Relaxed surfaces of Cu2O (Pn-3m)

Miller indices refer to the conventional cell with roughly a = 4.2 Å. A slab's termination, or an adsorbate's site, needn't be the most stable one. Unless it was free, the lattice is the bulk crystal's, which may come from another functional.

A (111) slab with CO added as an adsorbate (CCu12O7), relaxed in r2SCAN with the first 11 atoms held:
20
Lattice="6.0043 0 0 3.0022 5.1999 0 0 0 20.2681" pbc="T T F"
O 8.524 4.898 5.908
Cu 2.527 3.204 6.535
Cu 1.028 0.446 6.594
Cu 4.142 0.655 6.609
Cu 4.857 3.093 6.84
O 2.529 1.441 7.107
O 6.055 3.388 8.268
Cu 5.947 1.616 8.826
Cu 3.01 1.691 8.928
Cu 7.524 4.273 8.928
Cu 4.609 4.31 9.03
O 3.038 5.129 9.593
O 3.15 1.758 10.782
Cu 6.153 5.16 11.241
Cu 4.707 2.633 11.254
Cu 1.605 2.653 11.267
Cu 5.929 0.029 11.44
O 6.149 3.485 11.936
C 0.056 0.078 13.209
O 0.104 0.102 14.341

A (111) slab with CO added as an adsorbate (CCu12O7), relaxed in r2SCAN with the first 11 atoms held:
20
Lattice="6.0043 0 0 3.0022 5.1999 0 0 0 20.2681" pbc="T T F"
O 8.524 4.898 5.908
Cu 2.527 3.204 6.535
Cu 1.028 0.446 6.594
Cu 4.142 0.655 6.609
Cu 4.857 3.093 6.84
O 2.529 1.441 7.107
O 6.055 3.388 8.268
Cu 5.947 1.616 8.826
Cu 3.01 1.691 8.928
Cu 7.524 4.273 8.928
Cu 4.609 4.31 9.03
O 3.033 5.126 9.596
O 3.163 1.776 10.779
Cu 6.134 5.177 11.228
Cu 1.599 2.643 11.251
Cu 4.719 2.649 11.254
Cu 0.171 0.247 11.417
O 6.164 3.505 11.928
C 0.231 0.283 13.19
O 0.277 0.351 14.321

A (111) slab with H2O added as an adsorbate (Cu12H2O7), relaxed in r2SCAN with the first 11 atoms held:
21
Lattice="6.0043 0 0 3.0022 5.1999 0 0 0 20.2681" pbc="T T F"
O 8.524 4.898 5.908
Cu 2.527 3.204 6.535
Cu 1.028 0.446 6.594
Cu 4.142 0.655 6.609
Cu 4.857 3.093 6.84
O 2.529 1.441 7.107
O 6.055 3.388 8.268
Cu 5.947 1.616 8.826
Cu 3.01 1.691 8.928
Cu 7.524 4.273 8.928
Cu 4.609 4.31 9.03
O 3.04 5.133 9.587
O 3.105 1.724 10.78
Cu 1.488 2.543 11.184
Cu 6.047 5.113 11.194
Cu 4.652 2.613 11.303
Cu 8.803 4.995 11.409
O 6.117 3.457 12.002
H 7.461 4.143 13.109
O 8.309 4.634 13.266
H 2.919 3.994 13.646
